Relaxed structures: amorphous SiO2/HfO2 with an oxide layer of 75% B and 25% Sr

Each slab has the added oxide between SiO2 below and HfO2 above. Learned potentials melted, quenched and relaxed it. DFT then relaxed only its middle, for up to 12 steps.

A slab (B6Hf24O107Si24Sr2), relaxed in r2SCAN:
163
Lattice="10.5 0 0 0 10.5 0 0 0 29" pbc="T T F"
O 4.233 2.712 5.345
O 6.726 3.791 5.275
O 1.91 1.123 5.735
O 9.252 4.657 5.771
O 4.84 5.424 5.939
Si 5.255 3.833 5.96
O 0.233 6.815 6.088
O 0.331 9.541 6.11
Si 3.357 1.663 6.261
Si 7.985 3.82 6.303
O 4.16 0.255 6.489
O 8.288 2.269 6.622
O 8.543 8.26 6.564
Si 10.364 5.351 6.727
Si 10.164 8.204 6.723
Si 1.011 0.326 6.836
O 1.026 4.237 6.87
O 6.202 9.382 6.963
O 4.175 7.852 7.095
Si 4.406 6.244 7.305
Si 4.647 9.438 7.342
O 10.489 1.35 7.542
O 2.946 2.609 7.542
O 5.408 3.419 7.557
Si 7.622 9.087 7.617
O 7.623 4.59 7.693
O 3.037 5.492 7.696
Si 8.918 1.454 7.86
Si 2.288 4.052 7.871
O 8.337 10.475 7.953
O 1.908 10.267 8.06
O 9.9 5.67 8.259
O 10.433 8.205 8.337
Si 6.268 4.406 8.546
O 5.475 5.844 8.513
O 4.267 9.809 8.883
O 7.386 8.302 9.002
O 8.599 2.178 9.257
Si 10.288 6.881 9.265
Si 2.796 10.164 9.394
O 1.988 4.056 9.479
O 6.448 3.587 9.913
O 1.153 6.743 10.132
O 2.993 1.005 10.273
O 9.042 6.949 10.348
O 2.228 9.035 10.33
Si 7.481 2.426 10.392
Si 7.567 7.649 10.453
O 6.835 0.976 10.748
O 0.188 3.118 11.043
Si 1.611 3.884 11.026
O 6.368 6.712 11.004
Si 2.165 7.625 11.102
O 3.673 7.015 11.241
O 7.545 8.888 11.471
O 8.13 3.014 11.744
Si 3.004 1.418 11.817
O 2.734 3.009 11.821
Si 7.334 10.404 11.889
Si 5.052 6.48 11.994
O 1.485 5.107 12.129
Si 9.621 3.289 12.255
O 8.815 0.313 12.377
O 1.768 0.664 12.541
O 4.973 4.996 12.501
O 1.531 8.04 12.525
O 4.289 1.28 12.762
O 9.691 4.825 12.756
B 0.432 5.367 13.003
O 6.221 10.467 13.051
B 5.532 1.099 13.375
O 10.038 2.288 13.447
O 5.358 7.401 13.379
B 1.486 10.497 13.66
Si 9.442 0.811 13.771
Sr 4.016 3.713 14.124
O 0.583 6.118 14.101
O 0.219 10.32 14.123
O 5.963 2.068 14.192
Hf 1.584 7.768 14.49
O 2.475 9.892 14.478
B 4.711 7.376 14.604
O 3.377 7.054 14.714
O 8.389 0.889 14.945
Sr 7.468 6.133 15.074
O 8.671 4.101 15.269
O 2.433 1.774 15.443
O 1.117 3.749 15.405
Hf 7.475 2.583 15.608
O 5.441 7.546 15.739
O 5.924 4.16 15.799
Si 2.856 0.24 15.895
B 1.611 2.704 16.075
O 4.418 0.231 16.19
O 0.513 7.852 16.193
Hf 10.062 4.136 16.801
O 9.376 6.169 16.793
B 0.135 6.742 16.846
O 9.001 2.481 17.105
O 1.984 10.121 17.07
O 1.258 2.626 17.401
O 6.601 2.269 17.47
O 1.059 5.878 17.455
O 6.775 6.024 17.544
O 6.328 9.468 17.738
Hf 5.518 4.234 17.751
Hf 5.383 7.6 17.814
Hf 5.247 0.77 17.977
O 4.129 2.749 18.043
O 4.174 5.684 18.104
O 3.592 8.09 18.495
O 9.204 4.316 18.813
O 8.991 7.841 18.916
O 9.001 0.582 18.99
Hf 8.138 2.362 18.978
Hf 2.386 6.129 18.984
Hf 8.137 6.062 19.041
Hf 2.204 9.539 18.991
O 3.693 0.487 19.123
Hf 2.421 2.34 19.067
Hf 7.904 9.48 19.116
O 1.775 4.247 19.532
O 6.634 4.156 19.459
O 1.236 0.766 19.577
O 6.547 0.818 19.576
O 6.489 7.625 19.559
O 1.304 7.757 19.552
O 2.54 2.49 21.175
O 7.79 2.492 21.174
O 2.537 5.98 21.176
O 7.789 5.982 21.176
O 2.536 9.481 21.172
O 7.785 9.486 21.171
O 0.011 2.484 21.369
O 5.262 2.482 21.375
O 0.01 5.983 21.372
O 5.26 5.98 21.375
O 0.009 9.484 21.363
O 5.257 9.478 21.369
Hf 1.123 0.734 21.654
Hf 6.371 0.73 21.656
Hf 1.126 4.233 21.659
Hf 6.377 4.232 21.662
Hf 1.123 7.733 21.655
Hf 6.372 7.73 21.658
Hf 3.788 2.48 22.762
Hf 9.038 2.482 22.759
Hf 3.786 5.978 22.764
Hf 9.038 5.983 22.761
Hf 3.785 9.476 22.759
Hf 9.037 9.482 22.755
O 2.489 0.734 23.128
O 7.741 0.736 23.128
O 2.493 4.233 23.137
O 7.744 4.235 23.138
O 2.489 7.73 23.131
O 7.741 7.737 23.129
O 4.93 0.725 23.182
O 10.182 0.73 23.18
O 4.936 4.228 23.188
O 10.185 4.231 23.182
O 4.931 7.73 23.186
O 10.182 7.736 23.18

A slab (B6Hf24O107Si24Sr2), relaxed in r2SCAN:
163
Lattice="10.5 0 0 0 10.5 0 0 0 29" pbc="T T F"
O 2.177 1.953 5.043
O 4.917 3.121 5.305
O 10.025 1.533 5.461
O 7.594 2.522 5.558
O 1.139 9.95 5.563
O 7.888 10.375 5.69
Si 1.027 1.058 5.822
Si 3.613 2.255 5.816
O 4.228 0.771 5.99
Si 8.544 1.323 6.106
Si 6.32 3.353 6.142
O 6.665 4.953 6.15
O 7.317 7.693 6.088
O 0.892 7.412 6.302
O 9.104 5.886 6.423
O 3.289 8.769 6.441
O 0.946 4.78 6.644
Si 1.653 8.799 6.61
Si 7.544 6.204 6.73
Si 7.343 9.203 6.69
Si 0.102 6.146 6.952
Si 4.272 9.977 6.96
O 3.107 3.1 7.116
O 5.803 9.532 7.082
O 1.308 1.248 7.427
O 6.145 2.661 7.621
Si 2.081 4.221 7.652
O 8.712 1.345 7.751
O 3.034 5.487 8.007
O 8.376 9.32 7.971
O 1.35 9.315 8.152
O 3.615 0.023 8.345
O 7.179 6.339 8.309
Si 2.012 0.276 8.539
O 10.498 6.438 8.531
Si 8.544 0.18 8.874
O 1.372 3.73 9.02
Si 5.864 2.926 9.242
O 5.103 4.341 9.221
O 6.334 8.473 9.298
Si 3.907 5.393 9.379
Si 6.31 6.904 9.505
O 7.119 0.361 9.679
O 4.702 6.739 9.682
O 1.773 0.954 9.944
O 4.824 1.96 10.049
O 9.642 0.15 10.067
Si 0.263 6.925 10.096
O 7.163 3.055 10.238
Si 6.344 9.612 10.383
Si 1.452 4.339 10.517
O 1.549 7.69 10.588
O 9.41 7.706 10.63
O 2.944 5.037 10.656
O 7.145 6.362 10.733
O 4.837 9.965 10.824
O 0.335 5.429 10.862
Si 4.625 0.981 11.334
Si 1.775 1.546 11.43
O 1.378 3.1 11.531
O 7.183 9.014 11.614
Si 9.679 0.453 11.685
Si 7.779 3.036 11.761
O 8.798 1.785 11.926
Si 8.612 8.316 11.883
O 8.395 4.528 12.032
O 3.212 1.246 12.051
Si 7.423 5.809 12.199
O 0.666 0.739 12.263
O 5.705 1.099 12.507
O 9.398 9.584 12.526
Sr 2.593 7.108 12.64
O 5.911 5.642 12.726
O 8.285 7.059 12.929
O 6.775 3.045 13.031
B 5.782 2.178 13.379
B 5.356 6.296 13.793
O 4.989 7.567 13.757
O 0.367 6.992 14.108
O 4.962 2.409 14.389
O 2.109 5.359 14.503
B 0.836 5.801 14.621
O 5.087 5.476 14.912
O 7.434 5.468 14.882
Hf 8.953 6.725 15.152
O 10.329 5.113 15.331
O 4.271 10.385 15.297
O 2.939 7.801 15.425
Sr 1.187 9.529 15.401
B 6.309 4.971 15.457
O 9.246 8.731 15.479
Hf 4.736 8.558 15.674
O 6.913 8.449 15.776
Hf 4.365 1.803 16.17
B 8.085 9.012 16.169
Hf 3.228 5.548 16.279
O 3.615 3.664 16.54
O 6.25 4.144 16.492
O 0.088 0.796 16.786
O 2.49 1.035 16.82
O 6.32 1.385 16.837
O 8.868 6.474 17.125
O 4.64 6.745 17.154
B 1.175 1.615 17.32
O 0.99 3.015 17.295
O 1.489 6.111 17.313
Hf 10.417 4.616 17.378
O 8.207 9.703 17.364
O 8.745 3.666 17.599
O 4.735 9.339 17.747
Hf 7.028 2.993 17.88
O 1.3 9.143 17.926
Hf 10.009 10.27 18.427
Hf 6.448 10.374 18.4
Hf 2.992 10.264 18.53
O 4.674 1.267 18.641
O 1.249 1.133 18.8
O 8.145 1.272 18.752
Hf 8.263 7.003 18.99
Hf 1.384 7.228 19.024
Hf 4.803 7.222 19.058
O 6.689 8.32 19.081
O 9.871 8.272 19.196
O 6.617 5.646 19.28
O 10.181 5.576 19.255
O 3.123 5.783 19.338
O 3.105 8.351 19.437
O 6.579 3.023 19.988
O 3.061 3.017 20.221
O 10.079 2.998 20.242
O 6.439 0.418 20.4
O 9.961 0.438 20.417
O 3.067 0.483 20.442
Hf 4.768 2.018 20.608
Hf 8.387 2.009 20.669
Hf 1.337 2.076 20.673
O 1.31 6.468 21.026
O 4.812 6.467 21.02
O 8.325 6.464 21.024
Hf 3.082 4.934 21.223
Hf 6.587 4.932 21.222
Hf 10.082 4.931 21.224
O 1.331 3.945 21.721
O 4.832 3.948 21.719
O 8.331 3.941 21.73
O 1.315 9.039 21.702
O 4.821 9.04 21.69
O 8.315 9.035 21.705
Hf 3.062 10.14 22.239
Hf 10.061 10.137 22.25
Hf 6.564 10.139 22.251
O 1.321 0.975 22.404
O 4.82 0.975 22.407
O 8.322 0.971 22.422
Hf 1.318 7.371 22.831
Hf 4.819 7.376 22.826
Hf 8.321 7.367 22.832
O 3.072 6.12 22.963
O 6.572 6.122 22.96
O 10.072 6.116 22.969
O 3.074 8.562 23.542
O 6.561 8.56 23.551
O 10.067 8.557 23.551

A slab (B6Hf24O107Si24Sr2), relaxed in r2SCAN:
163
Lattice="10.5 0 0 0 10.5 0 0 0 29" pbc="T T F"
O 7.251 0.693 5.447
O 4.544 0.043 5.531
O 0.292 7.362 5.478
O 1.915 9.595 5.602
O 9.718 9.804 5.563
O 3.735 7.748 5.672
O 5.562 2.706 5.92
O 0.119 4.393 5.895
Si 0.486 8.895 6.047
Si 5.759 1.071 6.084
Si 3.477 9.357 6.053
Si 8.717 0.44 6.179
O 9.642 1.796 6.177
O 4.323 5.068 6.177
Si 0.344 5.976 6.374
Si 3.5 6.407 6.634
Si 5.507 4.121 6.793
Si 10.071 3.192 6.889
O 6.832 5.11 6.924
O 1.92 6.02 6.852
O 9.479 6.137 7.304
O 5.866 0.78 7.68
O 8.721 3.647 7.654
O 0.529 8.757 7.681
O 3.595 9.379 7.681
O 8.28 10.356 7.65
Si 8.234 5.179 7.791
O 0.654 3.058 8.106
O 4.152 6.838 8.061
O 6.113 8.684 8.067
O 5.189 3.599 8.3
Si 6.819 10.139 8.333
Si 4.563 8.34 8.485
O 0.574 0.648 8.677
Si 0.458 9.596 9.053
O 7.917 5.664 9.31
Si 0.45 2.086 9.359
Si 5.081 3.729 9.883
O 6.961 10.386 9.899
O 9.678 9.213 9.957
O 9.576 2.475 10.139
O 4.341 8.453 10.058
O 1.694 9.342 10.115
O 5.359 5.284 10.274
O 3.577 3.519 10.435
O 1.567 2.094 10.516
O 7.068 7.973 10.608
Si 7.829 6.549 10.683
O 5.984 2.694 10.78
O 9.365 6.889 11.145
Si 9.597 8.455 11.401
Si 7.038 9.647 11.357
Si 9.579 3.066 11.657
Si 4.524 8.376 11.653
Si 1.799 9.336 11.738
O 10.38 4.437 11.779
Si 3.22 4.054 11.92
O 2.104 5.199 11.854
Si 5.562 5.615 11.856
O 7.177 5.676 11.93
O 7.303 0.713 12.142
Si 1.516 1.784 12.09
Si 6.783 2.218 12.114
O 5.579 9.499 12.103
O 8.102 3.159 12.211
O 8.416 9.179 12.236
O 4.953 6.994 12.309
O 3.063 8.571 12.287
O 0.411 8.73 12.3
O 1.959 0.301 12.427
B 0.837 5.196 12.405
O 10.455 1.97 12.549
O 4.612 4.522 12.633
O 2.594 2.79 12.789
O 0.63 5.934 13.493
O 5.998 2.435 13.559
Sr 8.998 0.295 14.08
B 10.336 5.972 14.619
B 6.636 2.76 14.782
O 7.962 2.477 14.927
Sr 3.673 2.086 15.101
O 9.766 4.835 15.103
O 10.113 7.18 15.177
O 0.083 1.757 15.342
B 0.361 8.308 15.453
O 1.714 8.346 15.481
O 5.833 3.246 15.766
O 10.046 9.409 15.77
O 2.275 3.711 15.858
O 2.036 0.503 16.036
Hf 9.453 3.245 16.132
B 0.808 1.004 16.246
O 4.699 8.651 16.481
Hf 2.814 9.218 16.924
O 7.456 5.628 17.277
O 7.68 0.307 17.464
O 4.292 0.396 17.501
O 0.196 0.933 17.503
O 1.088 6.128 17.461
O 7.763 8.313 17.481
O 8.053 3.076 17.623
Hf 6.177 4.198 17.609
Hf 2.21 4.492 17.556
O 4.259 5.118 17.613
Hf 6.027 9.379 17.752
Hf 9.47 9.418 17.829
O 0.154 3.624 17.931
O 0.956 8.946 17.99
O 3.082 7.924 18.574
O 2.567 2.7 18.698
O 5.836 2.577 18.823
Hf 7.741 6.738 18.85
Hf 7.693 1.522 19.041
B 9.677 3.807 18.954
Hf 1.071 7.221 19.037
O 5.894 7.792 19.018
Hf 4.325 6.472 19.147
O 9.564 7.671 19.069
Hf 4.169 1.407 19.158
Hf 0.858 1.667 19.252
O 9.315 5.018 19.433
O 5.984 0.124 19.505
O 9.409 0.093 19.509
O 6.095 5.292 19.483
O 2.408 0.327 19.566
O 9.473 2.579 19.598
O 2.483 5.563 19.576
O 0.737 3.606 21.131
O 4.237 3.604 21.128
O 7.734 3.607 21.131
O 0.738 8.857 21.128
O 4.235 8.854 21.129
O 7.734 8.857 21.126
O 0.737 0.883 21.323
O 4.236 0.88 21.324
O 7.735 0.883 21.323
O 0.735 6.132 21.322
O 4.236 6.129 21.323
O 7.735 6.131 21.323
Hf 2.484 5.016 21.612
Hf 5.985 5.016 21.614
Hf 9.485 5.017 21.614
Hf 2.485 10.266 21.614
Hf 5.985 10.266 21.614
Hf 9.486 10.269 21.61
Hf 0.737 2.352 22.714
Hf 4.237 2.351 22.712
Hf 7.736 2.352 22.714
Hf 0.737 7.602 22.71
Hf 4.236 7.599 22.713
Hf 7.736 7.602 22.71
O 2.486 1.202 23.141
O 5.986 1.202 23.14
O 9.486 1.204 23.138
O 2.486 3.643 23.085
O 5.983 3.642 23.086
O 9.485 3.645 23.087
O 2.485 6.451 23.137
O 5.986 6.452 23.139
O 9.486 6.455 23.138
O 2.485 8.892 23.086
O 5.986 8.893 23.085
O 9.485 8.895 23.08

A slab (B6Hf24O107Si24Sr2), relaxed in r2SCAN:
163
Lattice="10.5 0 0 0 10.5 0 0 0 29" pbc="T T F"
O 6.674 5.241 5.473
O 9.338 4.465 5.613
O 5.724 2.921 5.717
O 8.583 6.984 5.702
O 5.652 0.36 5.846
O 3.814 4.537 5.928
O 0.122 8.522 5.944
O 7.84 9.416 5.941
O 0.932 2.723 5.989
Si 8.158 5.497 6.102
O 5.369 8.294 6.093
O 1.144 0.239 6.187
Si 5.435 4.437 6.171
O 3.397 1.702 6.28
O 3.029 6.829 6.309
Si 9.041 8.372 6.358
Si 5.002 1.686 6.463
Si 6.322 9.556 6.506
Si 0.051 3.935 6.567
Si 1.845 1.586 6.69
O 1.177 5.092 6.789
O 2.973 9.179 6.834
Si 1.333 9.261 6.791
Si 2.759 5.348 6.89
Si 4.019 7.942 6.925
O 5.596 4.886 7.734
O 8.157 5.403 7.73
O 5.412 1.902 8.008
O 9.838 3.473 7.962
O 8.956 8.503 7.98
O 6.14 9.698 8.124
O 1.737 1.59 8.309
O 0.969 8.95 8.348
O 4.577 7.365 8.361
O 3.217 5.222 8.473
Si 8.679 4.283 8.78
Si 4.744 5.787 8.787
O 9.903 0.354 9.042
Si 9.995 9.21 8.993
O 7.448 3.324 9.238
Si 6.161 2.377 9.392
Si 0.777 1.111 9.569
Si 5.848 10.116 9.626
O 4.246 10.322 9.771
O 6.618 0.978 10.034
O 9.289 4.978 10.072
O 5.374 5.752 10.246
O 1.678 0.05 10.419
O 9.726 8.534 10.44
O 5.325 3.213 10.521
O 6.426 8.992 10.595
O 0.229 2.196 10.661
Si 3.172 10.258 10.972
Si 5.745 4.577 11.316
Si 8.906 5.019 11.636
O 3.274 8.792 11.652
O 7.299 4.738 11.795
O 3.488 0.941 12.033
Si 9.443 8.046 11.959
B 3.942 7.687 12.103
O 9.455 6.435 12.153
Si 6.444 8.778 12.191
Si 0.057 2.489 12.26
O 3.193 6.557 12.32
O 9.781 3.914 12.434
O 5.28 7.645 12.404
O 7.979 8.429 12.53
O 4.796 4.768 12.616
O 1.556 2.594 12.897
O 0.116 8.675 12.861
B 3.66 5.466 13.001
O 6.036 10.1 13.043
O 9.778 1.475 13.248
Si 2.607 1.404 13.309
O 1.797 0.062 13.753
O 5.806 2.33 13.805
Si 0.842 9.32 14.143
O 3.111 5.053 14.169
B 5.677 9.922 14.366
O 3.509 2.027 14.462
B 6.804 2.941 14.451
B 4.884 1.756 14.818
O 6.732 4.25 14.903
O 5.907 8.655 14.852
O 5.122 0.376 15.121
O 7.827 2.275 15.113
O 1.579 8.241 15.093
Hf 9.594 1.259 15.234
O 10.208 9.878 15.2
Sr 1.123 4.654 15.536
Hf 4.71 4.715 15.45
O 4.895 6.663 15.565
B 5.268 7.935 15.831
O 0.594 2.256 15.98
O 5.139 2.566 16.061
O 9.257 4.461 16.604
Hf 7.468 3.571 16.859
O 3.361 4.237 16.908
Hf 0.779 8.431 16.939
O 5.041 8.506 17.049
O 5.85 4.808 17.251
O 0.679 6.433 17.275
O 9.366 8.503 17.334
O 8.987 1.562 17.362
O 0.98 10.452 17.772
Hf 4.277 2.724 17.925
Hf 0.546 2.105 18.013
O 1.009 4.027 18.209
O 6.528 2.308 18.277
Hf 9.852 5.159 18.364
O 2.62 1.679 18.484
O 2.219 8.362 18.462
O 7.892 4.671 18.717
Sr 2.548 5.805 18.897
O 7.054 7.335 18.895
Hf 5.503 8.74 18.899
O 7.116 10.026 18.968
Hf 6.15 5.467 19.114
Hf 8.672 8.584 19.087
Hf 8.064 1.38 19.177
Hf 2.199 10.098 19.276
O 9.626 2.947 19.435
O 4.616 3.882 19.493
O 4.223 10.216 19.515
O 4.643 6.918 19.556
O 9.742 6.887 19.588
O 9.599 10.425 19.63
O 0.755 1.669 21.199
O 6.004 1.66 21.195
O 0.749 5.178 21.196
O 5.998 5.164 21.19
O 0.757 8.683 21.207
O 6.005 8.659 21.198
O 3.474 1.667 21.392
O 8.724 1.668 21.395
O 3.469 5.167 21.383
O 8.721 5.173 21.39
O 3.475 8.669 21.395
O 8.727 8.672 21.402
Hf 4.585 3.418 21.672
Hf 9.834 3.422 21.676
Hf 4.589 6.916 21.673
Hf 9.839 6.922 21.686
Hf 4.59 10.417 21.678
Hf 9.843 10.422 21.69
Hf 2.001 1.671 22.784
Hf 7.25 1.665 22.783
Hf 2.001 5.17 22.779
Hf 7.247 5.166 22.778
Hf 2.007 8.672 22.79
Hf 7.252 8.664 22.786
O 5.949 3.417 23.149
O 0.701 3.429 23.15
O 3.144 3.421 23.202
O 8.392 3.418 23.201
O 0.708 6.926 23.16
O 3.151 6.916 23.201
O 5.954 6.909 23.152
O 8.396 6.915 23.211
O 0.706 10.43 23.171
O 3.15 10.422 23.207
O 5.955 10.413 23.156
O 8.396 10.418 23.213

A slab (B6Hf24O107Si24Sr2), relaxed in r2SCAN:
163
Lattice="10.5 0 0 0 10.5 0 0 0 29" pbc="T T F"
O 9.456 5.36 5.402
O 6.75 5.894 5.424
O 4.896 7.964 5.398
O 4.37 0.25 5.699
O 0.571 7.324 5.699
O 1.628 4.806 5.785
O 2.514 9.02 5.8
O 4.18 5.397 5.856
Si 5.356 6.507 6.017
O 3.513 2.834 6.143
Si 0.357 5.767 6.138
Si 4.083 9.208 6.122
O 6.089 2.103 6.165
Si 8.049 5.33 6.229
O 0.042 10.028 6.152
Si 1.043 8.726 6.359
Si 4.574 1.642 6.516
Si 3.06 4.377 6.457
O 7.927 3.803 6.737
O 8.487 1.21 6.934
Si 7.349 2.369 7.146
Si 9.803 0.37 7.357
O 8.207 6.273 7.549
O 5.62 6.753 7.6
O 4.476 9.098 7.703
O 0.142 5.611 7.758
O 1.114 8.47 7.951
O 4.504 1.344 8.121
O 0.369 1.413 8.061
O 2.906 4.525 8.08
Si 4.758 7.742 8.537
O 9.441 9.755 8.485
O 6.78 2.412 8.682
Si 9.351 6.058 8.663
O 3.315 7.041 8.704
Si 0.017 8.71 9.109
Si 5.451 1.775 9.317
Si 3.268 5.531 9.29
O 9.637 7.42 9.437
Si 0.591 1.648 9.664
O 8.991 5.01 9.855
O 5.456 8.157 9.93
O 0.898 3.192 9.979
O 4.734 5.406 9.984
O 1.878 0.733 10.115
O 5.786 0.49 10.216
O 4.751 2.87 10.257
O 9.742 1.314 10.535
O 2.238 5.305 10.509
O 0.762 8.989 10.504
Si 1.94 9.925 11.088
Si 1.623 3.97 11.189
O 3.349 9.121 11.169
Si 8.479 4.959 11.416
O 6.874 5.227 11.393
Si 4.82 8.455 11.396
Si 5.324 5.528 11.491
Si 6.02 0.534 11.817
O 2.675 2.907 11.832
Si 4.274 2.893 11.801
Si 8.945 1.77 11.89
O 8.71 3.382 11.918
O 7.52 1.02 12.068
O 4.843 6.979 12.118
O 9.016 6.166 12.346
O 5.716 9.502 12.286
O 0.698 4.49 12.379
O 4.943 1.583 12.466
O 4.688 4.345 12.458
O 1.547 10.362 12.575
O 9.803 1.122 13.134
Si 0.312 10.408 13.609
B 0.692 4.38 13.777
O 10.387 8.837 13.896
Hf 9.551 6.857 14.155
O 10.075 4.873 14.428
O 1.691 3.824 14.479
O 3.765 9.616 15.042
O 0.791 0.347 15.075
O 5.584 1.337 15.067
O 6.117 5.187 15.168
O 5.261 7.867 15.217
Sr 3.648 4.918 15.261
O 8.038 7.095 15.277
B 3.941 8.313 15.318
O 7.073 3.053 15.688
O 7.697 10.001 15.687
B 5.853 2.408 15.815
O 0.416 6.982 15.808
Hf 5.714 10.011 15.797
B 6.863 4.385 15.948
O 2.967 7.548 15.903
Sr 10.493 2.686 16.015
Hf 1.053 9.076 16.128
Hf 6.508 6.848 16.495
B 8.748 10.248 16.5
O 4.904 2.977 16.688
B 0.422 5.98 16.773
O 9.735 9.353 16.773
O 8.84 0.996 17.129
O 7.258 4.944 17.165
O 9.812 5.314 17.151
O 2.104 0.126 17.316
O 1.664 5.593 17.341
O 5.034 0.39 17.45
O 4.825 5.912 17.495
O 1.849 2.909 17.581
O 6.175 8.566 17.602
Hf 3.471 1.78 17.819
Hf 3.135 6.991 18.033
O 1.362 8.206 18.038
O 9.948 3.076 18.811
Hf 5.631 4.301 18.897
Hf 8.803 4.737 18.889
Hf 8.744 1.457 19.041
O 7.284 3.102 18.996
O 3.876 3.243 19.125
Hf 1.661 4.284 19.068
O 3.691 8.552 19.084
Hf 5.375 9.739 19.058
Hf 1.76 9.826 19.104
O 0.03 0.422 19.532
O 7.027 0.377 19.547
O 3.505 0.539 19.526
O 3.15 5.691 19.524
O 0.079 5.51 19.607
O 7.009 5.69 19.557
O 1.769 4.414 21.194
O 5.276 4.415 21.196
O 8.77 4.411 21.198
O 1.769 9.664 21.194
O 5.279 9.664 21.195
O 8.77 9.662 21.198
O 1.768 1.687 21.387
O 5.271 1.689 21.389
O 8.768 1.687 21.395
O 1.771 6.939 21.386
O 5.273 6.939 21.39
O 8.771 6.938 21.392
Hf 0.018 0.572 21.681
Hf 3.521 0.575 21.678
Hf 7.02 0.572 21.683
Hf 0.02 5.823 21.68
Hf 3.522 5.825 21.678
Hf 7.022 5.822 21.682
Hf 1.77 3.159 22.776
Hf 5.271 3.158 22.778
Hf 8.77 3.158 22.781
Hf 1.772 8.409 22.776
Hf 5.274 8.409 22.779
Hf 8.773 8.408 22.781
O 3.52 4.451 23.148
O 3.522 9.701 23.147
O 0.021 2.01 23.205
O 3.519 2.011 23.202
O 7.018 2.008 23.208
O 7.02 4.449 23.155
O 0.019 4.451 23.152
O 0.024 7.26 23.204
O 3.522 7.261 23.203
O 7.022 7.257 23.207
O 0.021 9.7 23.153
O 7.021 9.699 23.157

A slab (B6Hf24O107Si24Sr2), relaxed in r2SCAN:
163
Lattice="10.5 0 0 0 10.5 0 0 0 28" pbc="T T F"
O 3.771 7.743 5.019
O 9.585 5.311 5.122
O 9.465 2.635 5.245
O 9.933 0.17 5.297
O 1.26 6.575 5.296
O 5.697 9.625 5.299
O 1.648 9.165 5.396
O 7.476 1.032 5.659
Si 2.315 7.725 5.715
O 9.752 8.157 5.675
O 6.062 6.858 5.79
Si 5.131 8.196 5.806
Si 10.224 6.617 5.86
Si 9.016 1.282 6.013
O 4.958 1.707 5.996
Si 0.182 9.459 6.012
Si 6.038 0.501 6.122
Si 9.757 3.975 6.05
O 5.662 4.224 6.364
O 0.708 3.971 6.767
Si 4.71 3.021 6.934
O 3.136 3.356 6.962
Si 5.891 5.716 6.964
O 8.655 4.036 7.239
O 2.402 7.455 7.325
O 9.818 6.382 7.432
O 4.741 8.423 7.376
O 9.345 1.273 7.634
O 0.458 9.829 7.588
O 6.136 0.165 7.682
Si 1.774 3.389 7.832
O 4.539 5.926 7.855
O 7.151 5.95 7.953
Si 8.667 5.42 8.073
Si 3.788 7.325 8.132
O 1.317 1.88 8.263
Si 0.189 0.711 8.422
O 5.104 2.772 8.478
Si 5.566 1.184 8.848
O 2.303 3.908 9.333
O 4.304 0.376 9.468
O 3.334 7.696 9.61
O 8.93 5.314 9.683
O 10.438 0.426 9.958
O 6.558 1.578 10.075
Si 2.953 3.288 10.734
O 8.169 9.781 10.675
O 2.585 1.681 10.916
Si 3.686 0.478 10.97
O 4.629 3.354 10.98
Si 8.553 5.937 11.145
Si 9.479 0.074 11.193
O 6.949 6.215 11.235
Si 3.086 7.943 11.181
O 6.153 8.688 11.204
Si 5.768 2.227 11.352
O 9.447 7.273 11.422
O 3.139 9.559 11.474
B 7.141 9.552 11.557
O 1.594 7.562 11.72
O 4.266 7.036 11.817
O 9.051 1.477 11.881
O 2.294 4.126 11.929
O 4.874 1.007 11.969
Si 5.891 7.259 11.97
O 10.371 9.61 12.163
O 9.037 4.904 12.313
Si 0.12 7.992 12.278
O 6.954 2.676 12.386
B 8.267 2.262 12.647
O 7.195 10.195 12.755
B 2.597 4.072 13.303
O 6.178 7.28 13.514
O 8.886 2.81 13.777
O 3.132 2.963 13.88
Si 8.963 4.474 13.874
O 0.012 7.624 13.876
O 2.331 5.209 13.99
Si 6.563 10.204 14.28
O 5.013 9.81 14.388
O 7.513 4.933 14.455
Sr 1.87 0.996 14.698
O 10.207 4.877 14.816
O 3.121 7.703 14.845
O 6.945 1.172 14.888
Sr 5.395 3.367 14.899
Hf 1.545 6.661 15.059
O 7.348 9.024 15.078
Hf 5.054 7.894 15.182
O 9.805 10.345 15.166
B 7.172 5.839 15.475
Hf 9.273 8.514 15.607
O 5.857 5.954 15.757
Hf 8.732 1.391 15.94
O 8.196 6.491 16.141
O 0.227 2.05 16.397
O 8.477 3.323 16.533
O 0.597 7.996 16.516
Hf 10.443 4.098 16.746
O 2.801 1.526 16.755
O 1.615 5.537 16.757
O 4.887 8.46 17.02
O 4.724 2.882 17.18
O 8.497 8.636 17.434
B 3.645 2.139 17.618
B 2.285 4.757 17.73
O 8.18 1.043 17.752
O 1.529 3.632 17.947
O 9.454 4.922 18.25
Hf 1.241 1.39 18.312
O 3.464 5.058 18.264
Hf 8.242 6.643 18.297
O 2.555 10.129 18.414
O 6.871 4.97 18.464
Hf 1.125 8.571 18.545
O 0.032 10.265 18.512
Hf 8.233 3.182 18.63
Hf 4.359 9.211 18.7
Hf 5.131 4.08 18.797
Hf 7.913 9.833 18.903
O 6.071 10.267 18.877
O 3.29 2.134 18.974
O 10.028 2.331 19.145
O 6.446 2.523 19.216
O 9.981 7.46 19.174
O 2.948 7.73 19.154
O 6.809 7.688 19.189
O 1.271 3.618 20.778
O 4.777 3.617 20.772
O 8.275 3.619 20.775
O 1.276 8.869 20.788
O 4.778 8.87 20.788
O 8.279 8.872 20.789
O 1.275 1.091 20.975
O 4.776 1.09 20.974
O 8.276 1.091 20.982
O 1.277 6.343 20.976
O 4.777 6.343 20.971
O 8.276 6.346 20.976
Hf 3.026 2.208 21.258
Hf 6.525 2.206 21.26
Hf 10.025 2.209 21.264
Hf 3.027 7.46 21.269
Hf 6.526 7.461 21.268
Hf 10.027 7.462 21.27
Hf 1.276 4.872 22.362
Hf 4.776 4.87 22.356
Hf 8.274 4.87 22.36
Hf 1.276 10.125 22.371
Hf 4.775 10.125 22.371
Hf 8.276 10.123 22.375
O 3.027 3.579 22.727
O 6.524 3.576 22.729
O 10.022 3.578 22.735
O 3.026 8.831 22.742
O 6.527 8.829 22.744
O 10.029 8.831 22.745
O 3.026 0.774 22.792
O 6.522 0.772 22.796
O 10.027 0.774 22.796
O 3.027 6.019 22.79
O 6.524 6.018 22.789
O 10.025 6.019 22.79
